Relaxed point defects in Hf7Rh3 (P63mc)

Each is one defect in a periodic cell, named by the atoms that it adds and removes. Nearby atoms may have rearranged, and its site needn't be the most stable one. Unless it was free, the lattice is the bulk crystal's, which may come from another functional.

One Hf vacancy (Hf41Rh18), relaxed in r2SCAN:
59
Lattice="9.0245 0 -5.7343 -4.5122 7.8154 -5.7343 4.5122 7.8154 5.7343" pbc="T T T"
Hf 4.493 5.705 -7.673
Hf 6.259 8.756 -7.611
Hf 2.728 8.932 -7.606
Rh 4.699 10.887 -7.379
Rh 7.08 6.3 -7.348
Rh 1.925 6.36 -7.328
Hf 7.158 11.542 -6.121
Hf 6.264 3.616 -5.936
Hf -0.038 8.448 -5.929
Hf 9.02 5.23 -5.707
Hf 4.469 9.899 -4.866
Hf -2.747 6.788 -4.778
Hf 2.686 6.803 -4.815
Hf 6.325 6.787 -4.799
Hf 7.216 14.626 -4.837
Hf 9.042 2.141 -4.749
Rh 4.492 4.853 -4.463
Rh 1.885 9.372 -4.456
Rh 7.062 9.389 -4.498
Rh 8.961 12.63 -4.486
Rh 6.468 1.502 -4.428
Rh -1.954 9.358 -4.359
Rh 10.591 4.332 -3.669
Hf -1.787 4.172 -3.121
Hf 1.719 4.237 -3.053
Hf 7.346 4.263 -3.071
Hf 9.013 7.151 -3.088
Hf -0.017 7.268 -3.071
Hf 2.799 12.025 -3.074
Hf 6.27 12.011 -3.112
Hf 4.526 15.086 -3.084
Hf 9.029 10.368 -2.895
Hf -0.025 10.511 -2.867
Hf 4.529 2.654 -2.849
Hf 4.481 5.765 -1.975
Hf 6.339 8.875 -1.953
Hf 1.786 1.109 -1.896
Hf 11.768 8.778 -1.885
Hf 2.643 8.886 -1.947
Hf 0.07 13.672 -1.893
Rh 10.993 6.132 -1.673
Rh -0.042 2.995 -1.578
Rh 4.522 10.787 -1.571
Rh 2.575 14.184 -1.583
Rh 1.947 6.339 -1.52
Rh 7.03 6.335 -1.546
Hf 1.659 11.422 -0.262
Hf 6.166 3.693 -0.159
Hf 9.035 8.402 -0.218
Hf -0.024 8.462 -0.221
Hf 7.258 11.431 -0.214
Hf 2.832 3.66 -0.121
Hf 8.915 5.246 0.014
Hf 4.491 13.039 -0.036
Hf 4.5 9.885 0.948
Hf 2.736 6.663 1.044
Hf 6.271 6.785 0.997
Rh 1.946 9.219 1.292
Rh 7.092 9.302 1.295
